Relaxed structures from a DFT study of SiH2I2 adsorbed on Si-terminated PtSi(011) (axes b < a < c) precovered with 6.3 Cl per nm²

They can include metastable forms and reference structures, such as a clean host or a free molecule. Learned potentials proposed many of the starting structures, and made any amorphous part.

A slab (Cl10Pt48Si48), relaxed in rev-vdW-DF2 with the first 48 atoms held:
106
Lattice="13.2958 0 0 -5.9615 11.8844 0 0 0 25" pbc="T T F"
Si 6.135 1.099 6
Si 12.101 1.52 6
Si 1.321 4.07 6
Si 7.286 4.491 6
Si -3.494 7.041 6
Si 2.472 7.462 6
Si 4.988 10.012 6
Si -2.342 10.433 6
Pt 3.877 0.831 6.859
Pt 8.06 2.352 6.859
Pt -0.938 3.802 6.859
Pt 3.245 5.323 6.859
Pt 7.544 6.773 6.859
Pt -1.569 8.294 6.859
Pt 2.729 9.744 6.859
Pt 6.912 11.265 6.859
Pt 10.164 0.376 7.21
Pt 1.167 1.826 7.21
Pt 5.35 3.347 7.21
Pt 9.648 4.797 7.21
Pt 0.535 6.318 7.21
Pt 4.834 7.768 7.21
Pt -4.279 9.289 7.21
Pt 0.019 10.739 7.21
Si 7.906 0.108 8.069
Si 10.422 2.658 8.069
Si 3.091 3.079 8.069
Si 5.607 5.629 8.069
Si -1.723 6.051 8.069
Si 0.793 8.601 8.069
Si 6.758 9.022 8.069
Si -4.021 11.572 8.069
Si 4.608 0.151 9.099
Si 7.124 2.701 9.099
Si -0.206 3.122 9.099
Si 2.31 5.672 9.099
Si 8.275 6.093 9.099
Si -2.505 8.643 9.099
Si 3.461 9.065 9.099
Si 5.977 11.615 9.099
Pt 0.567 0.984 9.958
Pt 4.866 2.433 9.958
Pt 9.049 3.955 9.958
Pt 0.051 5.405 9.958
Pt 4.234 6.926 9.958
Pt 8.533 8.376 9.958
Pt -0.58 9.897 9.958
Pt 3.719 11.347 9.958
Pt 6.952 0.47 10.252
Pt 11.179 1.979 10.337
Pt 2.123 3.433 10.256
Pt 6.364 4.927 10.279
Pt -2.677 6.412 10.252
Pt 1.55 7.921 10.337
Pt 5.79 9.375 10.256
Pt -3.264 10.869 10.279
Si 2.853 1.297 11.081
Si 8.926 1.64 11.105
Si -1.937 4.282 11.14
Si 4.113 4.625 11.07
Si 6.52 7.239 11.081
Si -0.703 7.582 11.105
Si 1.73 10.224 11.14
Si 7.78 10.567 11.07
Si 0.718 4.607 12.224
Si 4.385 10.55 12.224
Si -0.47 1.236 12.297
Si 5.514 1.625 12.266
Si 7.964 4.174 12.278
Si 3.197 7.178 12.297
Si 9.181 7.568 12.266
Si -1.664 10.117 12.278
Pt 9.945 5.308 12.881
Pt 0.316 11.251 12.882
Pt 1.526 2.402 13.043
Pt 5.193 8.344 13.043
Pt 10.505 0.942 13.149
Pt 5.651 3.936 13.065
Pt 0.876 6.884 13.149
Pt -3.978 9.878 13.065
Pt 3.54 0.427 13.178
Pt 7.846 1.94 13.16
Pt 3.009 4.882 13.156
Pt 7.208 6.369 13.178
Pt -1.783 7.882 13.16
Pt 6.676 10.825 13.156
Pt -1.193 3.457 13.283
Pt 2.474 9.4 13.283
Si 1.279 0.172 14.115
Si 3.78 2.713 14.105
Si 9.82 3.154 14.106
Si 4.946 6.115 14.115
Si 7.447 8.655 14.105
Si 0.191 9.096 14.106
Si -0.48 5.437 14.521
Si 3.186 11.379 14.521
Cl 7.584 0.574 15.548
Cl -2.044 6.516 15.549
Cl 0.858 0.386 16.123
Cl 4.115 2.465 16.129
Cl 9.4 3.482 16.104
Cl 4.524 6.328 16.123
Cl 7.783 8.407 16.129
Cl -0.228 9.424 16.104
Cl 0.609 4.753 16.156
Cl 4.276 10.695 16.157

A slab (Cl10Pt48Si48), relaxed in rev-vdW-DF2 with the first 48 atoms held:
106
Lattice="13.2958 0 0 -5.9615 11.8844 0 0 0 25" pbc="T T F"
Si 6.135 1.099 6
Si 12.101 1.52 6
Si 1.321 4.07 6
Si 7.286 4.491 6
Si -3.494 7.041 6
Si 2.472 7.462 6
Si 4.988 10.012 6
Si -2.342 10.433 6
Pt 3.877 0.831 6.859
Pt 8.06 2.352 6.859
Pt -0.938 3.802 6.859
Pt 3.245 5.323 6.859
Pt 7.544 6.773 6.859
Pt -1.569 8.294 6.859
Pt 2.729 9.744 6.859
Pt 6.912 11.265 6.859
Pt 10.164 0.376 7.21
Pt 1.167 1.826 7.21
Pt 5.35 3.347 7.21
Pt 9.648 4.797 7.21
Pt 0.535 6.318 7.21
Pt 4.834 7.768 7.21
Pt -4.279 9.289 7.21
Pt 0.019 10.739 7.21
Si 7.906 0.108 8.069
Si 10.422 2.658 8.069
Si 3.091 3.079 8.069
Si 5.607 5.629 8.069
Si -1.723 6.051 8.069
Si 0.793 8.601 8.069
Si 6.758 9.022 8.069
Si -4.021 11.572 8.069
Si 4.608 0.151 9.099
Si 7.124 2.701 9.099
Si -0.206 3.122 9.099
Si 2.31 5.672 9.099
Si 8.275 6.093 9.099
Si -2.505 8.643 9.099
Si 3.461 9.065 9.099
Si 5.977 11.615 9.099
Pt 0.567 0.984 9.958
Pt 4.866 2.433 9.958
Pt 9.049 3.955 9.958
Pt 0.051 5.405 9.958
Pt 4.234 6.926 9.958
Pt 8.533 8.376 9.958
Pt -0.58 9.897 9.958
Pt 3.719 11.347 9.958
Pt 6.95 0.47 10.26
Pt 11.162 1.956 10.3
Pt 2.13 3.44 10.298
Pt 6.365 4.924 10.263
Pt -2.69 6.41 10.268
Pt 1.557 7.916 10.283
Pt 5.807 9.385 10.277
Pt -3.277 10.884 10.262
Si 2.846 1.292 11.104
Si 8.924 1.637 11.102
Si -1.963 4.271 11.082
Si 4.122 4.626 11.089
Si 6.527 7.234 11.082
Si -0.69 7.59 11.077
Si 1.738 10.214 11.132
Si 7.774 10.586 11.12
Si -0.464 1.221 12.227
Si -1.647 10.092 12.236
Si 4.408 10.531 12.236
Si 5.532 1.633 12.262
Si 8.022 4.188 12.299
Si 0.723 4.611 12.281
Si 3.221 7.185 12.294
Si 9.198 7.506 12.277
Pt -3.981 9.789 12.891
Pt 0.32 11.234 12.891
Pt 5.672 3.949 13.04
Pt 10.501 0.912 13.121
Pt 1.506 2.387 13.12
Pt 10.036 5.339 13.057
Pt 0.896 6.925 13.072
Pt 5.221 8.354 13.056
Pt 3.592 0.466 13.162
Pt 7.85 1.93 13.16
Pt -1.225 3.398 13.163
Pt 3.01 4.893 13.177
Pt 7.23 6.36 13.174
Pt -1.789 7.812 13.163
Pt 2.473 9.388 13.275
Pt 6.725 10.883 13.271
Si 3.779 2.739 14.103
Si 9.808 3.103 14.114
Si -0.996 5.689 14.111
Si 4.964 6.118 14.111
Si 7.473 8.691 14.101
Si 0.176 9.091 14.091
Si 0.879 0.504 14.497
Si 3.155 11.376 14.51
Cl 7.536 0.58 15.533
Cl -3.419 11.46 15.541
Cl -0.186 1.204 16.143
Cl 4.201 2.567 16.12
Cl 9.505 3.371 16.137
Cl -0.612 5.416 16.118
Cl 4.563 6.344 16.121
Cl 7.881 8.389 16.103
Cl -0.324 9.332 16.085
Cl 4.196 10.683 16.171

A slab (Cl10Pt48Si48), relaxed in rev-vdW-DF2 with the first 48 atoms held:
106
Lattice="13.2958 0 0 -5.9615 11.8844 0 0 0 25" pbc="T T F"
Si 6.135 1.099 6
Si 12.101 1.52 6
Si 1.321 4.07 6
Si 7.286 4.491 6
Si -3.494 7.041 6
Si 2.472 7.462 6
Si 4.988 10.012 6
Si -2.342 10.433 6
Pt 3.877 0.831 6.859
Pt 8.06 2.352 6.859
Pt -0.938 3.802 6.859
Pt 3.245 5.323 6.859
Pt 7.544 6.773 6.859
Pt -1.569 8.294 6.859
Pt 2.729 9.744 6.859
Pt 6.912 11.265 6.859
Pt 10.164 0.376 7.21
Pt 1.167 1.826 7.21
Pt 5.35 3.347 7.21
Pt 9.648 4.797 7.21
Pt 0.535 6.318 7.21
Pt 4.834 7.768 7.21
Pt -4.279 9.289 7.21
Pt 0.019 10.739 7.21
Si 7.906 0.108 8.069
Si 10.422 2.658 8.069
Si 3.091 3.079 8.069
Si 5.607 5.629 8.069
Si -1.723 6.051 8.069
Si 0.793 8.601 8.069
Si 6.758 9.022 8.069
Si -4.021 11.572 8.069
Si 4.608 0.151 9.099
Si 7.124 2.701 9.099
Si -0.206 3.122 9.099
Si 2.31 5.672 9.099
Si 8.275 6.093 9.099
Si -2.505 8.643 9.099
Si 3.461 9.065 9.099
Si 5.977 11.615 9.099
Pt 0.567 0.984 9.958
Pt 4.866 2.433 9.958
Pt 9.049 3.955 9.958
Pt 0.051 5.405 9.958
Pt 4.234 6.926 9.958
Pt 8.533 8.376 9.958
Pt -0.58 9.897 9.958
Pt 3.719 11.347 9.958
Pt 6.957 0.461 10.312
Pt 11.174 1.962 10.304
Pt 2.124 3.446 10.274
Pt 6.37 4.926 10.27
Pt -2.676 6.424 10.286
Pt 1.554 7.936 10.279
Pt 5.789 9.372 10.262
Pt -3.283 10.87 10.27
Si 2.858 1.303 11.07
Si 8.937 1.636 11.109
Si -1.956 4.275 11.094
Si 4.124 4.623 11.083
Si 6.528 7.234 11.08
Si -0.702 7.619 11.124
Si 7.775 10.56 11.072
Si 1.714 10.207 11.185
Si -1.681 10.104 12.187
Si 4.405 10.539 12.222
Si -0.439 1.219 12.287
Si 5.543 1.609 12.257
Si 8.04 4.214 12.287
Si 0.734 4.554 12.268
Si 3.209 7.17 12.272
Si 9.199 7.56 12.299
Pt 0.864 6.835 12.889
Pt 5.2 8.328 13.048
Pt 0.275 11.177 12.981
Pt 10.521 0.951 13.114
Pt 1.559 2.381 13.073
Pt 5.689 3.927 13.059
Pt 10.047 5.386 13.063
Pt -3.966 9.865 13.058
Pt 3.571 0.424 13.155
Pt 7.862 1.976 13.164
Pt -1.215 3.401 13.177
Pt 3.031 4.861 13.178
Pt 7.229 6.365 13.178
Pt 6.691 10.814 13.167
Pt -1.775 7.894 13.274
Pt 2.526 9.478 13.311
Si 1.304 0.155 14.117
Si 3.82 2.708 14.11
Si 9.826 3.142 14.119
Si -0.988 5.731 14.107
Si 4.956 6.101 14.112
Si 7.454 8.652 14.12
Si -0.318 9.408 14.486
Si 3.253 11.446 14.533
Cl 7.603 0.566 15.556
Cl 1.384 8.571 15.568
Cl 0.922 0.342 16.136
Cl 4.2 2.414 16.121
Cl 9.5 3.416 16.141
Cl -0.536 5.426 16.101
Cl 4.541 6.317 16.127
Cl 7.785 8.414 16.142
Cl -1.394 10.125 16.121
Cl 4.352 10.786 16.171

A slab (Cl10Pt48Si48), relaxed in rev-vdW-DF2 with the first 48 atoms held:
106
Lattice="13.2958 0 0 -5.9615 11.8844 0 0 0 25" pbc="T T F"
Si 6.135 1.099 6
Si 12.101 1.52 6
Si 1.321 4.07 6
Si 7.286 4.491 6
Si -3.494 7.041 6
Si 2.472 7.462 6
Si 4.988 10.012 6
Si -2.342 10.433 6
Pt 3.877 0.831 6.859
Pt 8.06 2.352 6.859
Pt -0.938 3.802 6.859
Pt 3.245 5.323 6.859
Pt 7.544 6.773 6.859
Pt -1.569 8.294 6.859
Pt 2.729 9.744 6.859
Pt 6.912 11.265 6.859
Pt 10.164 0.376 7.21
Pt 1.167 1.826 7.21
Pt 5.35 3.347 7.21
Pt 9.648 4.797 7.21
Pt 0.535 6.318 7.21
Pt 4.834 7.768 7.21
Pt -4.279 9.289 7.21
Pt 0.019 10.739 7.21
Si 7.906 0.108 8.069
Si 10.422 2.658 8.069
Si 3.091 3.079 8.069
Si 5.607 5.629 8.069
Si -1.723 6.051 8.069
Si 0.793 8.601 8.069
Si 6.758 9.022 8.069
Si -4.021 11.572 8.069
Si 4.608 0.151 9.099
Si 7.124 2.701 9.099
Si -0.206 3.122 9.099
Si 2.31 5.672 9.099
Si 8.275 6.093 9.099
Si -2.505 8.643 9.099
Si 3.461 9.065 9.099
Si 5.977 11.615 9.099
Pt 0.567 0.984 9.958
Pt 4.866 2.433 9.958
Pt 9.049 3.955 9.958
Pt 0.051 5.405 9.958
Pt 4.234 6.926 9.958
Pt 8.533 8.376 9.958
Pt -0.58 9.897 9.958
Pt 3.719 11.347 9.958
Pt 6.953 0.466 10.255
Pt 11.171 1.961 10.316
Pt 2.138 3.439 10.25
Pt 6.36 4.925 10.312
Pt -2.695 6.414 10.257
Pt 1.557 7.924 10.297
Pt 5.794 9.367 10.253
Pt -3.262 10.888 10.293
Si 2.878 1.306 11.131
Si 8.929 1.632 11.097
Si -1.972 4.279 11.089
Si 4.107 4.618 11.103
Si 6.524 7.235 11.091
Si -0.703 7.602 11.079
Si 1.725 10.223 11.146
Si 7.784 10.564 11.067
Si 5.516 1.631 12.235
Si 0.695 4.619 12.248
Si 4.379 10.522 12.21
Si -0.508 1.196 12.264
Si 8.01 4.194 12.3
Si 3.201 7.181 12.293
Si 9.194 7.579 12.291
Si -1.656 10.135 12.288
Pt 1.454 2.352 12.889
Pt 0.318 11.262 12.9
Pt 10.016 5.372 13.045
Pt 5.212 8.326 13.026
Pt 10.492 0.905 13.131
Pt 7.848 1.945 13.143
Pt 5.658 3.899 13.143
Pt 0.864 6.936 13.064
Pt -3.952 9.901 13.077
Pt 6.682 10.806 13.148
Pt -1.26 3.398 13.174
Pt 3.011 4.928 13.154
Pt 7.241 6.364 13.185
Pt -1.807 7.85 13.165
Pt 3.585 0.495 13.285
Pt 2.474 9.377 13.28
Si 1.305 0.195 14.097
Si 9.787 3.11 14.111
Si -1.022 5.698 14.094
Si 4.976 6.1 14.117
Si 7.464 8.662 14.106
Si 0.182 9.117 14.103
Si 4.173 2.537 14.498
Si 3.306 11.282 14.552
Cl 2.549 3.664 15.47
Cl 7.719 0.44 15.566
Cl 0.796 0.448 16.083
Cl 9.433 3.416 16.122
Cl -0.649 5.435 16.109
Cl 4.639 6.389 16.132
Cl 7.801 8.434 16.128
Cl -0.325 9.339 16.094
Cl 4.446 10.602 16.151
Cl 5.071 1.964 16.287

A slab (Cl10H2I2Pt48Si49), relaxed in rev-vdW-DF2 with the first 48 atoms held:
111
Lattice="13.2958 0 0 -5.9615 11.8844 0 0 0 27.5" pbc="T T F"
Si 6.135 1.099 6
Si 12.101 1.52 6
Si 1.321 4.07 6
Si 7.286 4.491 6
Si -3.494 7.041 6
Si 2.472 7.462 6
Si 4.988 10.012 6
Si -2.342 10.433 6
Pt 3.877 0.831 6.859
Pt 8.06 2.352 6.859
Pt -0.938 3.802 6.859
Pt 3.245 5.323 6.859
Pt 7.544 6.773 6.859
Pt -1.569 8.294 6.859
Pt 2.729 9.744 6.859
Pt 6.912 11.265 6.859
Pt 10.164 0.376 7.21
Pt 1.167 1.826 7.21
Pt 5.35 3.347 7.21
Pt 9.648 4.797 7.21
Pt 0.535 6.318 7.21
Pt 4.834 7.768 7.21
Pt -4.279 9.289 7.21
Pt 0.019 10.739 7.21
Si 7.906 0.108 8.069
Si 10.422 2.658 8.069
Si 3.091 3.079 8.069
Si 5.607 5.629 8.069
Si -1.723 6.051 8.069
Si 0.793 8.601 8.069
Si 6.758 9.022 8.069
Si -4.021 11.572 8.069
Si 4.608 0.151 9.099
Si 7.124 2.701 9.099
Si -0.206 3.122 9.099
Si 2.31 5.672 9.099
Si 8.275 6.093 9.099
Si -2.505 8.643 9.099
Si 3.461 9.065 9.099
Si 5.977 11.615 9.099
Pt 0.567 0.984 9.958
Pt 4.866 2.433 9.958
Pt 9.049 3.955 9.958
Pt 0.051 5.405 9.958
Pt 4.234 6.926 9.958
Pt 8.533 8.376 9.958
Pt -0.58 9.897 9.958
Pt 3.719 11.347 9.958
Pt 6.953 0.469 10.251
Pt 11.18 1.98 10.333
Pt 2.122 3.433 10.257
Pt 6.364 4.927 10.277
Pt -2.677 6.411 10.252
Pt 1.552 7.922 10.34
Pt 5.789 9.375 10.258
Pt -3.265 10.869 10.279
Si 2.853 1.298 11.08
Si 8.926 1.64 11.106
Si -1.935 4.282 11.142
Si 4.111 4.626 11.068
Si 6.52 7.24 11.079
Si -0.702 7.582 11.101
Si 1.735 10.223 11.147
Si 7.779 10.568 11.07
Si 0.716 4.612 12.226
Si 4.382 10.549 12.226
Si -0.469 1.238 12.297
Si 5.513 1.622 12.263
Si 7.965 4.17 12.275
Si 3.195 7.181 12.3
Si 9.18 7.567 12.264
Si -1.667 10.115 12.274
Pt 9.943 5.305 12.883
Pt 0.313 11.25 12.875
Pt 1.525 2.403 13.046
Pt 5.192 8.342 13.048
Pt 10.504 0.948 13.139
Pt 5.652 3.932 13.056
Pt -3.98 9.878 13.063
Pt 3.538 0.426 13.177
Pt 7.845 1.938 13.163
Pt 3.009 4.882 13.155
Pt 7.209 6.367 13.174
Pt 0.877 6.888 13.159
Pt -1.786 7.878 13.151
Pt 6.675 10.825 13.155
Pt -1.19 3.461 13.288
Pt 2.477 9.405 13.302
Si 1.279 0.172 14.115
Si 3.782 2.712 14.104
Si 9.822 3.154 14.109
Si 4.95 6.107 14.107
Si 7.447 8.655 14.106
Si 0.182 9.101 14.1
Si -0.474 5.437 14.53
Si 3.202 11.387 14.526
Cl 7.588 0.567 15.549
Cl -2.046 6.511 15.55
Cl 0.858 0.38 16.123
Cl 4.124 2.459 16.126
Cl 9.4 3.474 16.108
Cl 4.566 6.285 16.125
Cl 7.774 8.409 16.13
Cl -0.327 9.469 16.072
Cl 4.353 10.779 16.15
Cl 0.626 4.779 16.172
H 2.468 8.489 17.115
Si 2.471 8.556 18.599
H 1.694 7.443 19.203
I 1.461 10.678 19.308
I 4.793 8.392 19.38

A slab (Cl10H2I2Pt48Si49), relaxed in rev-vdW-DF2 with the first 48 atoms held:
111
Lattice="13.2958 0 0 -5.9615 11.8844 0 0 0 27.5" pbc="T T F"
Si 6.135 1.099 6
Si 12.101 1.52 6
Si 1.321 4.07 6
Si 7.286 4.491 6
Si -3.494 7.041 6
Si 2.472 7.462 6
Si 4.988 10.012 6
Si -2.342 10.433 6
Pt 3.877 0.831 6.859
Pt 8.06 2.352 6.859
Pt -0.938 3.802 6.859
Pt 3.245 5.323 6.859
Pt 7.544 6.773 6.859
Pt -1.569 8.294 6.859
Pt 2.729 9.744 6.859
Pt 6.912 11.265 6.859
Pt 10.164 0.376 7.21
Pt 1.167 1.826 7.21
Pt 5.35 3.347 7.21
Pt 9.648 4.797 7.21
Pt 0.535 6.318 7.21
Pt 4.834 7.768 7.21
Pt -4.279 9.289 7.21
Pt 0.019 10.739 7.21
Si 7.906 0.108 8.069
Si 10.422 2.658 8.069
Si 3.091 3.079 8.069
Si 5.607 5.629 8.069
Si -1.723 6.051 8.069
Si 0.793 8.601 8.069
Si 6.758 9.022 8.069
Si -4.021 11.572 8.069
Si 4.608 0.151 9.099
Si 7.124 2.701 9.099
Si -0.206 3.122 9.099
Si 2.31 5.672 9.099
Si 8.275 6.093 9.099
Si -2.505 8.643 9.099
Si 3.461 9.065 9.099
Si 5.977 11.615 9.099
Pt 0.567 0.984 9.958
Pt 4.866 2.433 9.958
Pt 9.049 3.955 9.958
Pt 0.051 5.405 9.958
Pt 4.234 6.926 9.958
Pt 8.533 8.376 9.958
Pt -0.58 9.897 9.958
Pt 3.719 11.347 9.958
Pt 6.949 0.47 10.264
Pt 11.162 1.955 10.301
Pt 2.129 3.439 10.297
Pt 6.366 4.924 10.263
Pt -2.69 6.41 10.27
Pt 1.558 7.917 10.284
Pt 5.808 9.385 10.28
Pt -3.277 10.884 10.264
Si 2.848 1.292 11.104
Si 8.924 1.637 11.103
Si -1.963 4.271 11.083
Si 4.122 4.627 11.086
Si 6.529 7.234 11.083
Si -0.69 7.592 11.075
Si 1.739 10.216 11.134
Si 7.774 10.587 11.123
Si -0.466 1.22 12.228
Si -1.646 10.09 12.235
Si 4.41 10.533 12.236
Si 5.532 1.632 12.263
Si 8.022 4.189 12.3
Si 0.72 4.61 12.28
Si 3.223 7.189 12.294
Si 9.198 7.507 12.278
Pt -3.978 9.789 12.895
Pt 0.317 11.231 12.899
Pt 5.671 3.95 13.037
Pt 10.5 0.911 13.127
Pt 1.504 2.388 13.114
Pt 10.035 5.338 13.061
Pt 0.899 6.923 13.071
Pt 5.223 8.355 13.061
Pt 3.594 0.468 13.167
Pt 7.852 1.933 13.162
Pt -1.227 3.397 13.164
Pt 3.008 4.896 13.172
Pt 7.231 6.363 13.176
Pt -1.787 7.81 13.162
Pt 2.476 9.389 13.277
Pt 6.727 10.884 13.275
Si 3.773 2.744 14.096
Si 9.808 3.105 14.12
Si -0.995 5.688 14.113
Si 4.965 6.118 14.113
Si 7.475 8.694 14.107
Si 0.18 9.084 14.09
Si 0.88 0.508 14.5
Si 3.164 11.37 14.517
Cl 7.539 0.581 15.529
Cl -3.403 11.468 15.537
Cl 4.167 2.616 16.118
Cl 9.503 3.367 16.145
Cl -0.607 5.409 16.119
Cl 4.565 6.341 16.124
Cl 7.889 8.395 16.11
Cl -0.314 9.293 16.092
Cl -0.17 1.209 16.155
Cl 4.198 10.691 16.189
H -0.755 11.796 17.572
Si 5.16 0.378 18.98
I 6.633 2.331 19.174
I 2.828 0.905 19.52
H -0.322 11.222 19.926

A slab (Cl10H2I2Pt48Si49), relaxed in rev-vdW-DF2 with the first 48 atoms held:
111
Lattice="13.2958 0 0 -5.9615 11.8844 0 0 0 27.5" pbc="T T F"
Si 6.135 1.099 6
Si 12.101 1.52 6
Si 1.321 4.07 6
Si 7.286 4.491 6
Si -3.494 7.041 6
Si 2.472 7.462 6
Si 4.988 10.012 6
Si -2.342 10.433 6
Pt 3.877 0.831 6.859
Pt 8.06 2.352 6.859
Pt -0.938 3.802 6.859
Pt 3.245 5.323 6.859
Pt 7.544 6.773 6.859
Pt -1.569 8.294 6.859
Pt 2.729 9.744 6.859
Pt 6.912 11.265 6.859
Pt 10.164 0.376 7.21
Pt 1.167 1.826 7.21
Pt 5.35 3.347 7.21
Pt 9.648 4.797 7.21
Pt 0.535 6.318 7.21
Pt 4.834 7.768 7.21
Pt -4.279 9.289 7.21
Pt 0.019 10.739 7.21
Si 7.906 0.108 8.069
Si 10.422 2.658 8.069
Si 3.091 3.079 8.069
Si 5.607 5.629 8.069
Si -1.723 6.051 8.069
Si 0.793 8.601 8.069
Si 6.758 9.022 8.069
Si -4.021 11.572 8.069
Si 4.608 0.151 9.099
Si 7.124 2.701 9.099
Si -0.206 3.122 9.099
Si 2.31 5.672 9.099
Si 8.275 6.093 9.099
Si -2.505 8.643 9.099
Si 3.461 9.065 9.099
Si 5.977 11.615 9.099
Pt 0.567 0.984 9.958
Pt 4.866 2.433 9.958
Pt 9.049 3.955 9.958
Pt 0.051 5.405 9.958
Pt 4.234 6.926 9.958
Pt 8.533 8.376 9.958
Pt -0.58 9.897 9.958
Pt 3.719 11.347 9.958
Pt 6.95 0.47 10.262
Pt 11.162 1.956 10.301
Pt 2.13 3.44 10.298
Pt 6.366 4.924 10.261
Pt -2.689 6.411 10.269
Pt 1.558 7.916 10.284
Pt 5.808 9.385 10.279
Pt -3.277 10.884 10.262
Si 2.847 1.292 11.105
Si 8.924 1.636 11.103
Si -1.963 4.271 11.083
Si 4.122 4.627 11.088
Si 6.529 7.234 11.081
Si -0.69 7.592 11.077
Si 1.739 10.215 11.135
Si 7.774 10.588 11.121
Si -0.464 1.222 12.228
Si -1.645 10.092 12.237
Si 4.409 10.533 12.237
Si 5.532 1.632 12.263
Si 8.023 4.188 12.299
Si 0.723 4.611 12.28
Si 3.221 7.189 12.294
Si 9.2 7.507 12.278
Pt -3.978 9.791 12.891
Pt 0.32 11.234 12.895
Pt 5.673 3.95 13.034
Pt 10.501 0.912 13.126
Pt 1.507 2.389 13.117
Pt 10.036 5.338 13.059
Pt 0.898 6.924 13.073
Pt 5.222 8.355 13.059
Pt 3.592 0.467 13.167
Pt 7.852 1.931 13.162
Pt -1.224 3.398 13.164
Pt 3.01 4.896 13.176
Pt 7.231 6.361 13.171
Pt -1.786 7.81 13.162
Pt 2.476 9.39 13.28
Pt 6.727 10.884 13.274
Si 3.78 2.743 14.099
Si 9.809 3.105 14.118
Si -0.995 5.689 14.113
Si 4.965 6.119 14.111
Si 7.476 8.692 14.1
Si 0.179 9.088 14.093
Si 0.882 0.504 14.496
Si 3.162 11.373 14.519
Cl 7.533 0.576 15.532
Cl -3.416 11.471 15.552
Cl -0.186 1.227 16.134
Cl 4.225 2.58 16.111
Cl 9.507 3.369 16.143
Cl -0.61 5.415 16.122
Cl 4.57 6.343 16.124
Cl 7.9 8.374 16.096
Cl -0.331 9.321 16.084
Cl 4.206 10.696 16.187
H 2.188 1.64 18.326
I -1.088 11.849 19.033
I -4.969 10.679 19.321
Si 2.554 0.682 19.401
H 2.472 1.297 20.75

A slab (Cl10H2I2Pt48Si49), relaxed in rev-vdW-DF2 with the first 48 atoms held:
111
Lattice="13.2958 0 0 -5.9615 11.8844 0 0 0 27.5" pbc="T T F"
Si 6.135 1.099 6
Si 12.101 1.52 6
Si 1.321 4.07 6
Si 7.286 4.491 6
Si -3.494 7.041 6
Si 2.472 7.462 6
Si 4.988 10.012 6
Si -2.342 10.433 6
Pt 3.877 0.831 6.859
Pt 8.06 2.352 6.859
Pt -0.938 3.802 6.859
Pt 3.245 5.323 6.859
Pt 7.544 6.773 6.859
Pt -1.569 8.294 6.859
Pt 2.729 9.744 6.859
Pt 6.912 11.265 6.859
Pt 10.164 0.376 7.21
Pt 1.167 1.826 7.21
Pt 5.35 3.347 7.21
Pt 9.648 4.797 7.21
Pt 0.535 6.318 7.21
Pt 4.834 7.768 7.21
Pt -4.279 9.289 7.21
Pt 0.019 10.739 7.21
Si 7.906 0.108 8.069
Si 10.422 2.658 8.069
Si 3.091 3.079 8.069
Si 5.607 5.629 8.069
Si -1.723 6.051 8.069
Si 0.793 8.601 8.069
Si 6.758 9.022 8.069
Si -4.021 11.572 8.069
Si 4.608 0.151 9.099
Si 7.124 2.701 9.099
Si -0.206 3.122 9.099
Si 2.31 5.672 9.099
Si 8.275 6.093 9.099
Si -2.505 8.643 9.099
Si 3.461 9.065 9.099
Si 5.977 11.615 9.099
Pt 0.567 0.984 9.958
Pt 4.866 2.433 9.958
Pt 9.049 3.955 9.958
Pt 0.051 5.405 9.958
Pt 4.234 6.926 9.958
Pt 8.533 8.376 9.958
Pt -0.58 9.897 9.958
Pt 3.719 11.347 9.958
Pt 6.954 0.469 10.252
Pt 11.18 1.981 10.333
Pt 2.122 3.433 10.257
Pt 6.364 4.927 10.277
Pt -2.677 6.411 10.252
Pt 1.552 7.922 10.34
Pt 5.789 9.375 10.258
Pt -3.265 10.869 10.279
Si 2.853 1.298 11.08
Si 8.926 1.64 11.106
Si -1.935 4.282 11.141
Si 4.111 4.626 11.068
Si 6.52 7.24 11.079
Si -0.702 7.582 11.101
Si 1.735 10.223 11.147
Si 7.779 10.568 11.07
Si 0.716 4.612 12.226
Si 4.382 10.549 12.226
Si -0.469 1.238 12.297
Si 5.513 1.623 12.263
Si 7.966 4.17 12.275
Si 3.195 7.181 12.3
Si 9.18 7.567 12.264
Si -1.666 10.115 12.274
Pt 9.943 5.305 12.883
Pt 0.314 11.251 12.876
Pt 1.525 2.403 13.046
Pt 5.192 8.342 13.048
Pt 10.505 0.949 13.138
Pt 5.652 3.932 13.056
Pt -3.98 9.878 13.063
Pt 3.538 0.426 13.177
Pt 7.846 1.939 13.163
Pt 3.009 4.882 13.154
Pt 7.209 6.367 13.174
Pt 0.877 6.888 13.158
Pt -1.785 7.878 13.151
Pt 6.675 10.824 13.155
Pt -1.19 3.461 13.287
Pt 2.477 9.404 13.302
Si 1.278 0.172 14.115
Si 3.782 2.712 14.104
Si 9.822 3.154 14.109
Si 4.95 6.107 14.107
Si 7.447 8.655 14.106
Si 0.182 9.102 14.101
Si -0.475 5.437 14.53
Si 3.202 11.387 14.526
Cl 7.588 0.566 15.55
Cl -2.046 6.511 15.551
Cl 0.857 0.381 16.123
Cl 4.124 2.459 16.126
Cl 9.401 3.474 16.108
Cl 4.565 6.284 16.124
Cl 7.775 8.409 16.13
Cl -0.327 9.469 16.073
Cl 4.358 10.785 16.149
Cl 0.625 4.779 16.171
H 2.477 8.504 17.104
Si 2.472 8.561 18.588
H 1.684 7.45 19.182
I 1.472 10.685 19.305
I 4.788 8.378 19.381
